Relaxed crystal structures

Sr2TeS (R-3m), relaxed in r2SCAN:
{"group": "R-3m", "cell": {"a": 4.494, "c": 22.195}, "sites": [["S", "3a", 0, 0, 0], ["Te", "3b", 0, 0, 0.5], ["Sr", "6c", 0, 0, 0.2578]]}

Sr5TeS4 (R-3m), relaxed in r2SCAN:
{"group": "R-3m", "cell": {"a": 4.358, "c": 53.645}, "sites": [["Te", "3a", 0, 0, 0], ["Sr", "6c", 0, 0, 0.1026], ["S", "6c", 0, 0, 0.1987], ["Sr", "6c", 0, 0, 0.2947], ["S", "6c", 0, 0, 0.4039], ["Sr", "3b", 0, 0, 0.5]]}

SrMg4S5 (R-3m), relaxed in r2SCAN:
{"group": "R-3m", "cell": {"a": 3.794, "c": 46.723}, "sites": [["Sr", "3a", 0, 0, 0], ["S", "6c", 0, 0, 0.1034], ["Mg", "6c", 0, 0, 0.1983], ["S", "6c", 0, 0, 0.2925], ["Mg", "6c", 0, 0, 0.4049], ["S", "3b", 0, 0, 0.5]]}

Li2SrSiS4 (I-42m), relaxed in r2SCAN:
{"group": "I-42m", "cell": {"a": 6.496, "c": 7.766}, "sites": [["Sr", "2a", 0, 0, 0], ["Si", "2b", 0, 0, 0.5], ["Li", "4d", 0, 0.5, 0.25], ["S", "8i", 0.1903, 0.1903, 0.3434]]}

Sr3TeS2 (P63/mmc), relaxed in r2SCAN:
{"group": "P6_3/mmc", "cell": {"a": 4.406, "c": 21.981}, "sites": [["Sr", "2a", 0, 0, 0], ["S", "4f", "1/3", "2/3", 0.0775], ["Sr", "4f", "2/3", "1/3", 0.1548], ["Te", "2b", 0, 0, 0.25]]}

SrMg4Se5 (R-3m), relaxed in r2SCAN:
{"group": "R-3m", "cell": {"a": 3.98, "c": 48.963}, "sites": [["Sr", "3a", 0, 0, 0], ["Se", "6c", 0, 0, 0.1031], ["Mg", "6c", 0, 0, 0.1985], ["Se", "6c", 0, 0, 0.2929], ["Mg", "6c", 0, 0, 0.4045], ["Se", "3b", 0, 0, 0.5]]}

Sr3TeS2 (P-3m1), relaxed in r2SCAN:
{"group": "P-3m1", "cell": {"a": 4.419, "c": 10.896}, "sites": [["Te", "1a", 0, 0, 0], ["Sr", "2d", "1/3", "2/3", 0.188], ["S", "2d", "2/3", "1/3", 0.3439], ["Sr", "1b", 0, 0, 0.5]]}

Sr5TeS4 (I4/mmm), relaxed in r2SCAN:
{"group": "I4/mmm", "cell": {"a": 4.391, "c": 30.854}, "sites": [["Te", "2a", 0, 0, 0], ["Sr", "4e", 0, 0, 0.106], ["S", "4e", 0, 0, 0.202], ["Sr", "4e", 0, 0, 0.2991], ["S", "4e", 0, 0, 0.3968], ["Sr", "2b", 0, 0, 0.5]]}

Sr2TeS (R-3m), relaxed in r2SCAN:
{"group": "R-3m", "cell": {"a": 4.496, "c": 44.362}, "sites": [["Sr", "3a", 0, 0, 0], ["S", "6c", 0, 0, 0.1289], ["Sr", "6c", 0, 0, 0.2422], ["Te", "6c", 0, 0, 0.3788], ["Sr", "3b", 0, 0, 0.5]]}

Sr3TeS2 (C2/m), relaxed in r2SCAN:
{"group": "C2/m", "cell": {"a": 7.685, "b": 13.3, "c": 7.677, "beta": 109.48}, "sites": [["Te", "4g", 0, 0.1675, 0], ["S", "2b", 0, 0.5, 0], ["S", "2c", 0, 0, 0.5], ["S", "4h", 0, 0.6667, 0.5], ["Sr", "4i", 0.2708, 0, 0.2602], ["Sr", "8j", 0.2484, 0.3411, 0.2673]]}

Sr3TeS2 (P-3m1), relaxed in r2SCAN:
{"group": "P-3m1", "cell": {"a": 4.419, "c": 21.783}, "sites": [["Sr", "1a", 0, 0, 0], ["Te", "2d", "1/3", "2/3", 0.0939], ["Sr", "2d", "2/3", "1/3", 0.1881], ["S", "2c", 0, 0, 0.266], ["Sr", "2d", "1/3", "2/3", 0.3441], ["S", "2d", "2/3", "1/3", 0.422], ["Sr", "1b", 0, 0, 0.5]]}
